Relaxed point defects in InGaN2 (I-42d)

Each is one defect in a periodic cell, named by the atoms that it adds and removes. Nearby atoms may have rearranged, and its site needn't be the most stable one. Unless it was free, the lattice is the bulk crystal's, which may come from another functional.

Si in place of one Ga atom (Ga31In32N64Si, charge +1), relaxed in r2SCAN:
128
Lattice="0 -9.5414 -9.3642 -9.5414 0 -9.3642 9.5414 0 -9.3642" pbc="T T T"
Ga 2.365 -9.515 -25.728
In 0.004 -7.158 -25.739
N -1.092 -8.611 -24.471
In -2.385 -7.161 -23.406
N 0.929 -8.445 -22.35
N -3.75 -8.348 -22.246
N -1.024 -5.969 -22.249
In -2.384 -9.537 -21.086
Ga -0.026 -7.176 -21.091
N -5.971 -8.179 -19.895
N -1.198 -8.19 -19.909
N 3.569 -8.186 -19.914
N 1.191 -6.165 -19.933
N -3.576 -6.136 -19.901
N -1.191 -3.409 -19.897
In 4.782 -9.538 -18.723
Ga -2.389 -7.16 -18.729
Ga 2.381 -7.165 -18.734
Ga 7.165 -7.16 -18.721
In 0.003 -4.783 -18.74
Ga -2.381 -2.388 -18.725
Ga 2.376 -2.381 -18.721
N -3.41 -8.356 -17.56
N 1.363 -8.351 -17.56
N -6.138 -5.962 -17.555
N -1.362 -5.965 -17.562
N 3.401 -5.964 -17.566
N -3.405 -3.579 -17.556
N 6.165 -8.355 -17.525
N -8.191 -8.349 -17.548
N 1.355 -3.574 -17.545
N -1.351 -1.192 -17.548
In -4.768 -7.155 -16.392
In 0 -7.158 -16.388
In 4.766 -7.157 -16.39
Ga -2.384 -4.774 -16.389
Ga 2.383 -4.776 -16.385
In -0.004 -2.383 -16.375
Ga -2.366 -0.026 -16.364
N -5.965 -8.519 -15.209
N -1.19 -8.521 -15.218
N 3.579 -8.52 -15.219
N -8.354 -5.792 -15.209
N -3.579 -5.792 -15.217
N 1.191 -5.794 -15.216
N 5.968 -5.799 -15.217
N -5.964 -3.748 -15.217
N -1.188 -3.749 -15.21
N 3.573 -3.741 -15.217
N -3.577 -1.021 -15.209
N 1.092 -0.929 -15.107
In -7.161 -7.157 -14.056
In -2.382 -7.158 -14.051
In -2.381 -2.384 -14.057
Ga -4.761 -9.54 -14.046
In 2.383 -7.159 -14.047
Ga -4.771 -4.77 -14.049
Ga 0.002 -4.78 -14.044
Ga 4.77 -4.77 -14.041
In 2.385 -2.381 -14.041
Si 0 0 -14.045
N -0.93 -1.097 -12.986
N -3.748 -8.346 -12.877
N 1.02 -8.347 -12.875
N -5.8 -5.972 -12.877
N -1.021 -5.967 -12.875
N 3.748 -5.967 -12.877
N -8.522 -3.574 -12.875
N -3.742 -3.568 -12.877
N 1.023 -3.572 -12.884
N 5.792 -3.574 -12.876
N -5.795 -1.195 -12.878
N 3.75 -1.193 -12.883
Ga -4.765 -7.158 -11.706
Ga 0 -7.157 -11.704
Ga 4.766 -7.157 -11.701
In -7.158 -4.766 -11.709
In -2.384 -4.775 -11.709
In 2.387 -4.774 -11.705
In 7.154 -4.768 -11.705
Ga -4.777 -2.383 -11.706
Ga 0.026 -2.365 -11.727
Ga 4.774 -2.384 -11.701
In 2.383 -0.004 -11.722
N -1.192 -3.376 -10.569
N -1.195 -8.178 -10.534
N -3.573 -6.14 -10.529
N 1.19 -6.132 -10.533
N -5.97 -3.401 -10.528
N 3.575 -3.404 -10.537
N -8.348 -1.363 -10.534
N -3.57 -1.355 -10.549
N 1.197 -1.351 -10.545
N 5.97 -1.361 -10.531
Ga 2.381 -7.153 -9.36
In -4.771 -4.77 -9.368
In -0.004 -4.758 -9.375
In 4.77 -4.771 -9.366
Ga -2.381 -2.376 -9.37
Ga 2.388 -2.381 -9.365
In -4.784 -0.004 -9.358
In 0 0 -9.359
N -1.356 -5.967 -8.18
N -3.401 -3.577 -8.202
N 1.361 -3.576 -8.198
N -6.166 -1.186 -8.161
N -1.364 -1.189 -8.196
N 3.409 -1.185 -8.196
Ga -2.384 -4.765 -7.02
Ga 2.383 -4.767 -7.024
In -4.766 -2.384 -7.026
In -0.001 -2.383 -7.024
In 4.767 -2.386 -7.028
Ga -2.384 0 -7.022
Ga 2.383 0 -7.022
N -1.191 -3.747 -5.852
N -3.579 -1.021 -5.855
N 1.189 -1.02 -5.854
Ga -0.002 -4.761 -4.679
In -2.384 -2.382 -4.683
In 2.381 -2.383 -4.686
Ga 0 0 -4.681
Ga 4.761 -0.001 -4.682
N -1.02 -1.194 -3.511
Ga -0.001 -2.384 -2.34
In -2.384 0 -2.346
In 2.383 0 -2.346
In 0 0 -0.011

Si in place of one Ga atom (Ga15In16N32Si, charge +1), relaxed in HSE06:
64
Lattice="-9.5414 0 0 0 -9.5414 0 -4.7707 -4.7707 9.3642" pbc="T T T"
Ga -2.379 -7.161 0.002
In -4.772 -4.771 0.013
Ga -7.163 -2.382 0.003
N -3.391 -8.361 1.191
N -8.192 -8.35 1.164
N -6.134 -5.962 1.177
N -1.352 -5.976 1.185
N -8.193 -3.565 1.187
N -3.411 -3.579 1.178
N -6.153 -1.179 1.19
N -1.353 -1.191 1.163
In -9.532 -7.166 2.349
In -4.773 -7.162 2.34
Ga -7.16 -4.771 2.347
Ga -2.382 -4.773 2.346
In -9.555 -2.378 2.347
In -4.772 -2.381 2.341
Ga -2.367 -9.568 2.354
Ga -7.175 -9.517 2.354
N -3.576 -10.564 3.515
N -5.968 -8.52 3.517
N -8.356 -5.802 3.516
N -3.572 -5.811 3.514
N -10.73 -3.74 3.518
N -5.973 -3.731 3.516
N -8.451 -10.473 3.613
N -10.634 -8.614 3.618
In -7.164 -11.92 4.69
Si -9.538 -9.543 4.683
Ga -4.771 -9.543 4.683
In -11.92 -7.163 4.689
In -7.164 -7.163 4.667
Ga -9.541 -4.772 4.681
Ga -4.77 -4.773 4.682
In -2.379 -2.379 4.667
N -10.474 -10.636 5.747
N -8.611 -8.445 5.747
N -5.802 -10.734 5.845
N -3.741 -8.35 5.843
N -10.566 -5.97 5.845
N -5.812 -5.977 5.846
N -8.52 -3.57 5.844
N -3.732 -3.566 5.845
Ga -9.517 -11.909 7.008
Ga -4.771 -11.926 7.017
In -7.166 -9.556 7.01
In -11.919 -9.529 7.011
Ga -9.568 -7.175 7.009
Ga -4.771 -7.161 7.017
In -11.923 -4.772 7.016
In -7.162 -4.772 7.015
N -5.969 -12.952 8.182
N -10.73 -12.93 8.168
N -13.104 -10.891 8.175
N -8.348 -10.894 8.198
N -10.738 -8.189 8.197
N -5.982 -8.192 8.174
N -8.358 -6.153 8.171
N -13.118 -6.132 8.184
In -4.772 -4.771 9.343
Ga -11.923 -11.921 9.361
In -4.771 -9.542 9.361
Ga -7.16 -7.164 9.36
In -9.543 -4.77 9.359

Si in place of one Ga atom (Ga15In16N32Si, atomic moments summing to 0.6 μB), relaxed in HSE06:
64
Lattice="-9.5414 0 0 0 -9.5414 0 -4.7707 -4.7707 9.3642" pbc="T T T"
Ga -2.379 -7.161 0.001
In -4.772 -4.772 0.013
Ga -7.163 -2.38 0.002
N -3.388 -8.36 1.19
N -8.19 -8.348 1.165
N -6.135 -5.963 1.178
N -1.354 -5.978 1.187
N -8.191 -3.565 1.186
N -3.409 -3.579 1.177
N -6.155 -1.181 1.191
N -1.354 -1.194 1.165
In -4.771 -7.162 2.341
Ga -7.161 -4.771 2.345
Ga -2.383 -4.773 2.345
In -9.552 -2.377 2.349
In -4.773 -2.38 2.34
Ga -2.369 -9.569 2.354
Ga -7.176 -9.517 2.354
In -9.532 -7.166 2.35
N -3.575 -10.564 3.517
N -5.969 -8.521 3.516
N -8.353 -5.8 3.517
N -3.57 -5.809 3.515
N -10.731 -3.742 3.517
N -5.972 -3.734 3.514
N -8.45 -10.469 3.615
N -10.636 -8.616 3.616
In -7.165 -11.92 4.687
Si -9.54 -9.541 4.681
Ga -4.771 -9.542 4.681
In -11.921 -7.164 4.689
In -7.165 -7.164 4.671
Ga -9.541 -4.771 4.68
Ga -4.77 -4.772 4.681
In -2.379 -2.379 4.671
N -10.47 -10.635 5.745
N -8.615 -8.446 5.747
N -5.801 -10.734 5.843
N -3.743 -8.351 5.844
N -10.564 -5.969 5.844
N -5.809 -5.974 5.846
N -8.52 -3.572 5.845
N -3.734 -3.568 5.846
Ga -9.518 -11.909 7.006
Ga -4.771 -11.926 7.016
In -7.166 -9.553 7.009
In -11.918 -9.531 7.01
Ga -9.569 -7.175 7.008
Ga -4.773 -7.161 7.017
In -11.922 -4.77 7.018
In -7.162 -4.773 7.017
N -5.967 -12.951 8.184
N -10.727 -12.928 8.17
N -13.105 -10.893 8.174
N -8.348 -10.895 8.195
N -10.738 -8.188 8.198
N -5.98 -8.191 8.176
N -8.359 -6.156 8.17
N -13.119 -6.133 8.183
In -4.772 -4.772 9.345
Ga -11.923 -11.92 9.359
In -4.772 -9.543 9.362
Ga -7.16 -7.163 9.359
In -9.543 -4.771 9.36

As in place of one Ga atom (AsGa15In16N32, charge +2), relaxed in r2SCAN:
64
Lattice="-9.5414 0 0 0 -9.5414 0 -4.7707 -4.7707 9.3642" pbc="T T T"
Ga -2.375 -7.164 0.002
In -4.772 -4.771 0.016
Ga -7.165 -2.379 0.003
N -3.388 -8.358 1.186
N -8.19 -8.347 1.161
N -6.14 -5.963 1.175
N -1.363 -5.97 1.181
N -8.183 -3.569 1.184
N -3.406 -3.577 1.177
N -6.156 -1.181 1.185
N -1.355 -1.195 1.161
Ga -2.396 -9.587 2.323
Ga -7.149 -9.499 2.323
In -4.77 -7.159 2.333
In -9.515 -7.13 2.319
Ga -7.155 -4.771 2.343
Ga -2.39 -4.773 2.342
In -9.573 -2.413 2.32
In -4.775 -2.384 2.333
N -3.575 -10.56 3.513
N -5.97 -8.525 3.515
N -8.353 -5.792 3.52
N -3.579 -5.8 3.509
N -10.734 -3.751 3.522
N -5.967 -3.742 3.51
N -8.426 -10.502 3.586
N -10.662 -8.581 3.584
As -9.543 -9.541 4.681
Ga -4.77 -9.543 4.677
In -7.132 -7.135 4.652
In -2.407 -7.132 4.705
Ga -9.541 -4.772 4.685
Ga -4.77 -4.772 4.682
In -7.135 -2.41 4.705
In -2.41 -2.407 4.654
N -10.503 -10.661 5.779
N -5.791 -10.735 5.842
N -8.581 -8.422 5.776
N -3.752 -8.348 5.84
N -10.561 -5.97 5.847
N -8.524 -3.571 5.846
N -5.801 -5.968 5.853
N -3.742 -3.575 5.852
Ga -9.497 -11.935 7.037
Ga -4.77 -11.932 7.02
In -7.13 -9.571 7.039
In -11.954 -9.512 7.04
Ga -4.773 -7.155 7.02
Ga -9.587 -7.149 7.038
In -11.925 -4.769 7.026
In -7.16 -4.774 7.024
N -10.729 -12.927 8.173
N -5.969 -12.946 8.184
N -13.11 -10.902 8.178
N -8.344 -10.896 8.2
N -10.74 -8.186 8.2
N -5.975 -8.182 8.179
N -8.356 -6.157 8.175
N -13.118 -6.138 8.185
In -4.772 -4.772 9.339
Ga -11.92 -11.918 9.359
In -4.771 -9.543 9.362
Ga -7.163 -7.168 9.359
In -9.541 -4.771 9.359

As in place of one Ga atom (AsGa15In16N32, charge +2), relaxed in HSE06:
64
Lattice="-9.5414 0 0 0 -9.5414 0 -4.7707 -4.7707 9.3642" pbc="T T T"
Ga -2.375 -7.165 0.005
In -4.772 -4.771 0.011
Ga -7.166 -2.378 0.007
N -3.391 -8.362 1.187
N -8.192 -8.349 1.163
N -6.134 -5.96 1.175
N -1.355 -5.97 1.181
N -8.19 -3.571 1.183
N -3.411 -3.58 1.175
N -6.152 -1.177 1.186
N -1.354 -1.191 1.162
Ga -2.396 -9.588 2.328
Ga -7.145 -9.495 2.327
In -4.767 -7.158 2.33
In -9.514 -7.133 2.319
Ga -7.154 -4.769 2.343
Ga -2.388 -4.775 2.342
In -9.574 -2.411 2.319
In -4.777 -2.384 2.331
N -3.579 -10.565 3.512
N -5.965 -8.517 3.515
N -8.355 -5.796 3.518
N -3.58 -5.805 3.508
N -10.732 -3.746 3.521
N -5.966 -3.735 3.512
N -8.432 -10.507 3.588
N -10.653 -8.578 3.592
In -7.134 -7.137 4.649
As -9.54 -9.544 4.684
Ga -4.77 -9.543 4.68
In -2.406 -7.133 4.703
Ga -9.541 -4.773 4.687
Ga -4.77 -4.772 4.684
In -7.138 -2.408 4.705
In -2.41 -2.405 4.65
N -10.506 -10.662 5.773
N -5.796 -10.738 5.842
N -8.579 -8.423 5.771
N -3.748 -8.344 5.84
N -10.568 -5.972 5.847
N -8.519 -3.571 5.847
N -5.807 -5.971 5.851
N -3.737 -3.57 5.85
Ga -9.496 -11.939 7.039
Ga -4.767 -11.93 7.024
In -7.134 -9.573 7.033
In -11.952 -9.512 7.033
Ga -4.774 -7.154 7.023
Ga -9.589 -7.148 7.039
In -11.927 -4.767 7.023
In -7.159 -4.778 7.024
N -5.97 -12.951 8.184
N -10.73 -12.934 8.173
N -13.104 -10.895 8.18
N -8.343 -10.894 8.198
N -10.744 -8.19 8.198
N -5.981 -8.187 8.176
N -8.357 -6.153 8.175
N -13.116 -6.132 8.187
In -4.772 -4.771 9.342
Ga -11.918 -11.918 9.36
In -4.772 -9.541 9.358
Ga -7.163 -7.167 9.361
In -9.542 -4.771 9.36

As in place of one Ga atom (AsGa15In16N32, charge +1, atomic moments summing to 0.6 μB), loosely relaxed in HSE06:
64
Lattice="-9.5414 0 0 0 -9.5414 0 -4.7707 -4.7707 9.3642" pbc="T T T"
In -4.766 -9.539 0
Ga -2.371 -7.16 0.005
In -9.538 -4.768 0
In -4.768 -4.767 0.013
Ga -7.162 -2.374 0.006
N -3.385 -8.355 1.189
N -8.186 -8.343 1.166
N -6.129 -5.959 1.177
N -1.353 -5.969 1.185
N -8.182 -3.567 1.183
N -3.407 -3.576 1.177
N -6.148 -1.179 1.189
N -1.349 -1.192 1.166
Ga -2.394 -9.585 2.327
Ga -7.142 -9.494 2.327
In -4.764 -7.154 2.335
In -9.508 -7.126 2.323
Ga -7.15 -4.765 2.343
Ga -2.386 -4.771 2.343
In -9.568 -2.41 2.323
In -4.772 -2.381 2.334
N -3.574 -10.562 3.517
N -5.963 -8.515 3.517
N -8.347 -5.789 3.521
N -3.574 -5.8 3.513
N -10.73 -3.746 3.522
N -5.961 -3.735 3.512
N -8.421 -10.503 3.586
N -10.655 -8.578 3.59
As -9.536 -9.541 4.685
Ga -4.767 -9.538 4.681
In -7.129 -7.13 4.656
In -2.405 -7.129 4.708
Ga -9.538 -4.768 4.687
Ga -4.766 -4.767 4.685
In -7.132 -2.406 4.707
In -2.407 -2.404 4.655
N -10.503 -10.659 5.78
N -5.79 -10.733 5.844
N -8.576 -8.416 5.779
N -3.746 -8.343 5.845
N -10.563 -5.966 5.849
N -8.515 -3.569 5.849
N -5.799 -5.964 5.854
N -3.736 -3.57 5.854
Ga -9.494 -11.935 7.04
Ga -4.765 -11.927 7.024
In -7.127 -9.567 7.039
In -11.951 -9.509 7.041
Ga -4.771 -7.15 7.025
Ga -9.582 -7.143 7.04
In -11.923 -4.762 7.028
In -7.154 -4.772 7.028
N -10.724 -12.928 8.179
N -5.963 -12.947 8.189
N -13.105 -10.894 8.182
N -8.339 -10.891 8.2
N -10.738 -8.184 8.2
N -5.972 -8.182 8.183
N -13.114 -6.129 8.189
N -8.352 -6.149 8.177
In -4.768 -4.768 9.346
Ga -11.916 -11.913 9.362
Ga -7.16 -7.163 9.362

Ge in place of one In atom (Ga16GeIn15N32, charge +1), relaxed in r2SCAN:
64
Lattice="-9.5414 0 0 0 -9.5414 0 -4.7707 -4.7707 9.3642" pbc="T T T"
Ge -9.54 -9.541 0
Ga -2.357 -7.184 0.024
Ga -7.187 -2.356 0.024
In -4.772 0.001 -0.001
N -1.222 -1.057 1.049
N -8.321 -8.481 1.053
N -3.405 -8.356 1.17
N -6.166 -5.996 1.155
N -1.356 -5.965 1.164
N -8.191 -3.575 1.164
N -3.378 -3.543 1.157
N -6.139 -1.185 1.168
Ga -7.186 -9.574 2.328
Ga -2.354 -9.51 2.328
In -9.557 -7.174 2.329
In -4.777 -7.164 2.333
Ga -7.168 -4.779 2.327
Ga -2.379 -4.765 2.329
In -9.53 -2.367 2.329
In -4.768 -2.377 2.335
N -8.36 -10.564 3.526
N -3.55 -10.551 3.489
N -10.726 -8.516 3.528
N -5.992 -8.532 3.491
N -8.364 -5.812 3.494
N -3.582 -5.789 3.487
N -5.966 -3.753 3.487
N -10.726 -3.729 3.495
In -11.919 -11.92 4.684
Ga -9.54 -9.54 4.704
Ga -4.77 -9.544 4.681
In -7.167 -7.162 4.682
In -2.394 -7.147 4.675
Ga -9.542 -4.77 4.68
Ga -4.773 -4.771 4.658
In -7.151 -2.394 4.673
N -5.799 -5.956 5.835
N -3.749 -3.584 5.834
N -5.782 -10.765 5.872
N -10.561 -10.735 5.873
N -8.525 -8.343 5.873
N -3.763 -8.318 5.87
N -10.586 -5.952 5.866
N -8.502 -3.586 5.864
Ga -4.741 -11.959 7.035
Ga -9.535 -11.936 7.033
In -11.936 -9.536 7.024
In -7.151 -9.546 7.024
Ga -9.551 -7.146 7.033
Ga -4.805 -7.129 7.032
In -11.947 -4.757 7.03
In -7.141 -4.782 7.029
N -10.741 -12.958 8.195
N -13.127 -10.907 8.191
N -8.315 -10.934 8.206
N -5.962 -8.174 8.192
N -10.774 -8.145 8.203
N -8.346 -6.122 8.196
N -5.83 -13.094 8.313
N -13.258 -5.991 8.309
Ga -11.955 -11.954 9.336
Ga -7.129 -7.126 9.337
In -9.543 -9.54 9.361
In -4.773 -9.541 9.358

Ge in place of one In atom (Ga16GeIn15N32, charge +1), relaxed in HSE06:
64
Lattice="-9.5414 0 0 0 -9.5414 0 -4.7707 -4.7707 9.3642" pbc="T T T"
Ga -2.361 -7.183 0.032
Ga -7.18 -2.361 0.032
N -8.328 -8.485 1.046
N -1.221 -1.056 1.048
N -3.413 -8.358 1.172
N -6.162 -5.991 1.154
N -1.353 -5.961 1.165
N -8.191 -3.579 1.168
N -3.383 -3.549 1.154
N -6.134 -1.181 1.172
Ga -7.186 -9.571 2.33
Ga -2.358 -9.511 2.33
In -9.557 -7.176 2.323
In -4.781 -7.161 2.332
Ga -7.163 -4.779 2.335
Ga -2.378 -4.763 2.333
In -9.532 -2.367 2.323
In -4.764 -2.38 2.33
N -8.362 -10.571 3.522
N -3.557 -10.555 3.489
N -10.728 -8.511 3.525
N -5.99 -8.525 3.491
N -8.367 -5.818 3.493
N -3.583 -5.794 3.488
N -10.72 -3.724 3.496
N -5.96 -3.745 3.491
In -11.92 -11.919 4.677
Ga -9.543 -9.542 4.701
Ga -4.771 -9.54 4.683
In -7.167 -7.162 4.679
In -2.394 -7.145 4.677
Ga -9.541 -4.772 4.684
Ga -4.769 -4.771 4.663
In -7.152 -2.393 4.674
N -5.802 -5.959 5.836
N -3.743 -3.577 5.836
N -5.788 -10.764 5.87
N -10.568 -10.738 5.871
N -8.52 -8.345 5.869
N -3.759 -8.314 5.872
N -10.59 -5.956 5.868
N -8.496 -3.585 5.867
Ga -4.74 -11.954 7.035
Ga -9.535 -11.935 7.033
In -11.935 -9.534 7.021
In -7.153 -9.549 7.022
Ga -9.549 -7.15 7.033
Ga -4.803 -7.126 7.036
In -11.947 -4.757 7.029
In -7.139 -4.785 7.032
N -10.743 -12.962 8.194
N -13.125 -10.9 8.19
N -8.315 -10.93 8.208
N -10.772 -8.153 8.205
N -5.961 -8.181 8.187
N -8.345 -6.122 8.196
N -5.836 -13.094 8.311
N -13.247 -5.986 8.313
Ga -11.954 -11.952 9.335
Ga -7.128 -7.133 9.334
In -9.543 -9.541 9.36
In -4.772 -9.54 9.359
In -9.543 -4.771 9.361
Ge -4.774 -4.772 9.356

Ge in place of one In atom (Ga16GeIn15N32, atomic moments summing to 0.6 μB), relaxed in HSE06:
64
Lattice="-9.5414 0 0 0 -9.5414 0 -4.7707 -4.7707 9.3642" pbc="T T T"
Ga -2.359 -7.182 0.029
Ga -7.183 -2.358 0.027
N -8.323 -8.482 1.05
N -1.22 -1.057 1.047
N -3.41 -8.356 1.17
N -6.164 -5.996 1.157
N -1.352 -5.964 1.167
N -8.193 -3.575 1.165
N -3.382 -3.545 1.156
N -6.134 -1.184 1.171
Ga -7.186 -9.573 2.329
Ga -2.359 -9.512 2.328
In -9.555 -7.173 2.329
In -4.778 -7.161 2.334
Ga -7.166 -4.778 2.33
Ga -2.381 -4.764 2.331
In -9.531 -2.368 2.328
In -4.765 -2.379 2.334
N -8.359 -10.569 3.524
N -3.553 -10.555 3.49
N -10.729 -8.512 3.523
N -5.991 -8.527 3.491
N -8.363 -5.814 3.495
N -3.581 -5.793 3.492
N -10.726 -3.726 3.495
N -5.964 -3.749 3.489
In -11.921 -11.92 4.681
Ga -9.543 -9.54 4.699
Ga -4.771 -9.542 4.681
In -7.167 -7.162 4.681
In -2.394 -7.147 4.678
Ga -9.542 -4.769 4.681
Ga -4.771 -4.77 4.661
In -7.151 -2.394 4.674
N -5.801 -5.957 5.836
N -3.744 -3.583 5.838
N -5.788 -10.763 5.871
N -10.565 -10.734 5.869
N -8.521 -8.347 5.871
N -3.758 -8.319 5.872
N -10.587 -5.953 5.866
N -8.499 -3.585 5.866
Ga -4.741 -11.955 7.032
Ga -9.537 -11.934 7.03
In -11.934 -9.535 7.024
In -7.152 -9.547 7.025
Ga -9.55 -7.149 7.03
Ga -4.803 -7.128 7.032
In -11.945 -4.759 7.03
In -7.141 -4.782 7.028
N -10.74 -12.961 8.195
N -13.127 -10.903 8.189
N -8.315 -10.934 8.204
N -5.959 -8.178 8.191
N -10.771 -8.149 8.205
N -8.347 -6.121 8.194
N -5.831 -13.095 8.313
N -13.255 -5.988 8.311
Ga -11.954 -11.952 9.333
Ga -7.131 -7.129 9.333
In -9.543 -9.542 9.361
In -4.772 -9.542 9.359
In -9.544 -4.771 9.363
Ge -4.77 -4.769 9.363

Sn in place of one In atom (Ga16In15N32Sn, charge +1), loosely relaxed in r2SCAN:
64
Lattice="-9.5414 0 0 0 -9.5414 0 -4.7707 -4.7707 9.3642" pbc="T T T"
Ga -2.39 -7.153 0.017
Ga -7.151 -2.388 0.016
N -8.225 -8.386 1.138
N -1.322 -1.153 1.139
N -3.407 -8.352 1.17
N -6.147 -5.975 1.164
N -1.362 -5.959 1.166
N -8.182 -3.58 1.166
N -3.4 -3.565 1.166
N -6.137 -1.187 1.168
Ga -7.156 -9.562 2.35
In -4.774 -7.157 2.338
Ga -7.157 -4.774 2.336
Ga -2.39 -4.769 2.337
In -4.772 -2.385 2.339
Ga -2.389 -9.52 2.354
In -9.556 -7.141 2.355
In -9.53 -2.401 2.355
N -8.357 -10.564 3.514
N -3.572 -10.561 3.503
N -10.729 -8.517 3.517
N -5.973 -8.523 3.503
N -8.351 -5.795 3.508
N -3.583 -5.791 3.502
N -5.964 -3.751 3.503
N -10.737 -3.746 3.507
In -11.924 -11.923 4.681
Ga -9.54 -9.541 4.69
Ga -4.771 -9.542 4.681
In -7.16 -7.16 4.681
In -2.391 -7.152 4.677
Ga -9.542 -4.77 4.68
Ga -4.772 -4.771 4.672
In -7.153 -2.388 4.675
N -5.798 -5.958 5.846
N -3.749 -3.581 5.845
N -10.564 -10.733 5.858
N -5.792 -10.745 5.857
N -8.522 -8.345 5.858
N -3.754 -8.337 5.856
N -10.568 -5.965 5.853
N -8.519 -3.573 5.853
Ga -9.542 -11.925 7.026
Ga -4.752 -11.927 7.01
In -11.93 -9.54 7.019
In -7.156 -9.543 7.019
Ga -9.546 -7.157 7.025
Ga -4.793 -7.157 7.009
In -11.914 -4.758 7.003
In -7.173 -4.781 7.005
N -10.737 -12.951 8.193
N -5.929 -12.992 8.226
N -13.125 -10.907 8.19
N -8.337 -10.913 8.196
N -10.75 -8.168 8.195
N -5.963 -8.175 8.19
N -13.157 -6.09 8.224
N -8.35 -6.131 8.195
Ga -11.926 -11.923 9.343
Ga -7.158 -7.161 9.345
In -9.543 -9.541 9.362
In -4.772 -9.541 9.357
In -9.543 -4.769 9.362
Sn -4.771 -4.771 9.362

Sn in place of one In atom (Ga16In15N32Sn, charge +1), relaxed in HSE06:
64
Lattice="-9.5414 0 0 0 -9.5414 0 -4.7707 -4.7707 9.3642" pbc="T T T"
Ga -2.39 -7.154 0.019
Ga -7.151 -2.389 0.02
N -8.233 -8.394 1.131
N -1.311 -1.147 1.129
N -3.411 -8.355 1.171
N -6.141 -5.97 1.164
N -1.358 -5.959 1.166
N -8.187 -3.581 1.168
N -3.403 -3.57 1.165
N -6.136 -1.184 1.17
In -4.775 -7.157 2.336
Ga -7.155 -4.773 2.34
Ga -2.386 -4.769 2.34
In -9.533 -2.398 2.35
In -4.769 -2.384 2.335
Ga -7.155 -9.559 2.353
Ga -2.388 -9.525 2.351
In -9.555 -7.144 2.35
N -8.36 -10.568 3.511
N -3.576 -10.563 3.502
N -10.729 -8.514 3.513
N -5.971 -8.517 3.505
N -8.354 -5.801 3.505
N -3.584 -5.796 3.502
N -10.732 -3.74 3.509
N -5.96 -3.743 3.504
In -2.384 -11.921 4.677
Ga -9.543 -9.542 4.691
Ga -4.771 -9.542 4.684
In -7.161 -7.159 4.679
In -2.391 -7.153 4.676
Ga -9.541 -4.773 4.683
Ga -4.77 -4.77 4.673
In -7.154 -2.387 4.675
N -5.798 -5.962 5.847
N -3.746 -3.575 5.847
N -10.571 -10.737 5.858
N -5.798 -10.745 5.858
N -8.518 -8.345 5.856
N -3.75 -8.334 5.858
N -10.574 -5.968 5.855
N -8.514 -3.572 5.853
Ga -9.541 -11.926 7.026
Ga -4.753 -11.924 7.014
In -11.93 -9.539 7.017
In -7.159 -9.543 7.018
Ga -9.544 -7.158 7.026
Ga -4.79 -7.157 7.015
In -11.916 -4.758 7.002
In -7.172 -4.784 7.002
N -10.74 -12.956 8.193
N -5.929 -13.003 8.227
N -13.122 -10.902 8.192
N -8.335 -10.911 8.198
N -10.753 -8.171 8.195
N -5.965 -8.18 8.19
N -13.157 -6.078 8.231
N -8.348 -6.126 8.195
Ga -11.923 -11.922 9.347
Ga -7.16 -7.162 9.346
In -9.543 -9.54 9.358
In -4.772 -9.541 9.358
In -9.543 -4.771 9.363
Sn -4.773 -4.77 9.359

Sn in place of one In atom (Ga16In15N32Sn, atomic moments summing to 0.6 μB), relaxed in HSE06:
64
Lattice="-9.5414 0 0 0 -9.5414 0 -4.7707 -4.7707 9.3642" pbc="T T T"
Ga -2.391 -7.151 0.019
Ga -7.151 -2.389 0.017
N -8.226 -8.386 1.135
N -1.321 -1.153 1.137
N -3.412 -8.352 1.17
N -6.143 -5.974 1.166
N -1.359 -5.958 1.168
N -8.185 -3.581 1.166
N -3.403 -3.565 1.165
N -6.133 -1.189 1.171
Ga -7.156 -9.563 2.35
In -4.775 -7.156 2.34
Ga -7.157 -4.774 2.338
Ga -2.39 -4.768 2.338
In -4.77 -2.385 2.34
Ga -2.391 -9.521 2.351
In -9.555 -7.143 2.353
In -9.531 -2.398 2.352
N -8.356 -10.568 3.515
N -3.573 -10.564 3.505
N -10.732 -8.513 3.516
N -5.974 -8.52 3.503
N -8.352 -5.799 3.508
N -3.582 -5.794 3.504
N -10.735 -3.741 3.506
N -5.963 -3.747 3.504
In -11.925 -11.922 4.68
Ga -9.542 -9.54 4.688
Ga -4.772 -9.541 4.68
In -7.161 -7.161 4.679
In -2.393 -7.152 4.679
Ga -9.542 -4.769 4.68
Ga -4.771 -4.77 4.673
In -7.153 -2.389 4.677
N -5.801 -5.96 5.845
N -3.744 -3.579 5.846
N -10.567 -10.734 5.857
N -5.794 -10.744 5.856
N -8.519 -8.347 5.857
N -3.751 -8.338 5.857
N -10.572 -5.964 5.852
N -8.513 -3.576 5.854
Ga -9.54 -11.926 7.023
Ga -4.752 -11.925 7.01
In -11.928 -9.538 7.018
In -7.157 -9.544 7.019
Ga -9.547 -7.158 7.022
Ga -4.793 -7.159 7.01
In -11.915 -4.759 7.006
In -7.169 -4.782 7.008
N -10.735 -12.953 8.193
N -5.927 -12.994 8.229
N -13.123 -10.901 8.189
N -8.337 -10.911 8.196
N -10.748 -8.172 8.196
N -5.964 -8.18 8.189
N -13.157 -6.088 8.224
N -8.352 -6.128 8.193
Ga -11.924 -11.921 9.342
Ga -7.161 -7.161 9.343
In -9.543 -9.542 9.362
In -4.773 -9.541 9.358
In -9.544 -4.77 9.362
Sn -4.772 -4.772 9.362
